Relaxed point defects in RbC9Ta9 (P4/mmm)

Each is one defect in a periodic cell, named by the atoms that it adds and removes. Nearby atoms may have rearranged, and its site needn't be the most stable one. Unless it was free, the lattice is the bulk crystal's, which may come from another functional.

One interstitial He atom (C45HeRb5Ta45), relaxed in r2SCAN with the lattice free:
96
Lattice="6.3034 -3.1517 -0.001 9.455 3.1517 -0.0001 18.9084 6.3074 24.2426" pbc="T T T"
Rb 12.607 -0.013 0.041
He 7.879 -1.59 0.973
C 6.308 -0.016 3.099
C 9.448 -0.016 3.098
C 12.605 -0.01 3.102
C 9.459 3.147 3.1
C 12.6 3.148 3.1
Ta 4.716 1.568 3.327
Ta 7.875 1.555 3.327
Ta 11.031 1.576 3.327
Ta 14.191 1.563 3.327
Ta 7.878 -1.586 3.4
C 4.723 1.566 5.407
C 7.877 1.562 5.406
C 11.03 1.569 5.406
C 14.185 1.565 5.406
C 17.333 1.566 5.449
Ta 9.469 -0.004 5.48
Ta 12.605 -0.01 5.471
Ta 9.438 3.134 5.48
Ta 12.612 3.126 5.48
Ta 15.75 3.157 5.48
Ta 7.876 1.559 7.644
Ta 11.031 1.571 7.644
Ta 14.187 1.564 7.643
Ta 17.333 1.565 7.642
Ta 14.175 4.718 7.644
C 12.605 -0.011 7.686
C 9.453 3.14 7.691
C 12.606 3.141 7.691
C 15.756 3.142 7.69
C 18.909 3.142 7.69
C 11.03 1.564 9.876
C 14.181 1.565 9.875
C 17.333 1.565 9.88
Ta 9.456 3.141 9.937
Ta 12.605 3.142 9.937
Ta 15.758 3.139 9.937
Ta 18.907 3.14 9.936
Ta 22.061 3.141 9.936
C 14.182 4.717 9.876
C 17.333 4.717 9.876
Ta 14.183 1.564 12.129
Ta 17.333 1.564 12.13
C 12.606 3.139 12.129
C 15.757 3.141 12.129
C 18.91 3.14 12.129
C 22.061 3.14 12.128
Ta 14.18 4.716 12.129
Ta 17.333 4.714 12.129
Ta 20.485 4.718 12.129
C 18.909 6.291 12.129
Ta 12.606 3.139 14.322
Ta 15.758 3.139 14.322
Ta 18.91 3.139 14.321
Ta 22.061 3.139 14.321
Ta 18.909 6.291 14.322
C 17.334 1.564 14.384
C 14.182 4.716 14.383
C 17.333 4.715 14.382
C 20.485 4.715 14.382
C 23.637 4.715 14.382
C 15.757 3.139 16.568
C 18.91 3.139 16.568
C 22.061 3.139 16.568
Ta 14.181 4.715 16.614
Ta 17.334 4.714 16.614
Ta 20.485 4.715 16.614
Ta 23.638 4.715 16.613
Ta 26.789 4.715 16.612
C 18.909 6.29 16.569
C 22.062 6.29 16.568
Ta 18.91 3.137 18.78
Ta 22.061 3.138 18.777
C 17.334 4.715 18.846
C 20.485 4.713 18.846
C 23.637 4.714 18.845
C 26.789 4.714 18.847
Ta 18.91 6.29 18.78
Ta 22.061 6.291 18.78
Ta 25.214 6.29 18.78
C 23.638 7.865 18.846
Ta 20.487 4.713 20.919
Ta 23.637 4.713 20.919
Ta 26.789 4.714 20.923
Ta 23.637 7.866 20.919
Ta 26.789 7.866 20.919
C 25.212 6.289 21.149
C 28.364 6.291 21.149
C 22.062 3.138 21.167
C 18.91 6.288 21.15
C 22.063 6.29 21.151
Rb 22.078 6.257 24.191
Rb 25.192 6.33 24.187
Rb 28.401 6.313 24.187
Rb 28.328 9.426 24.191
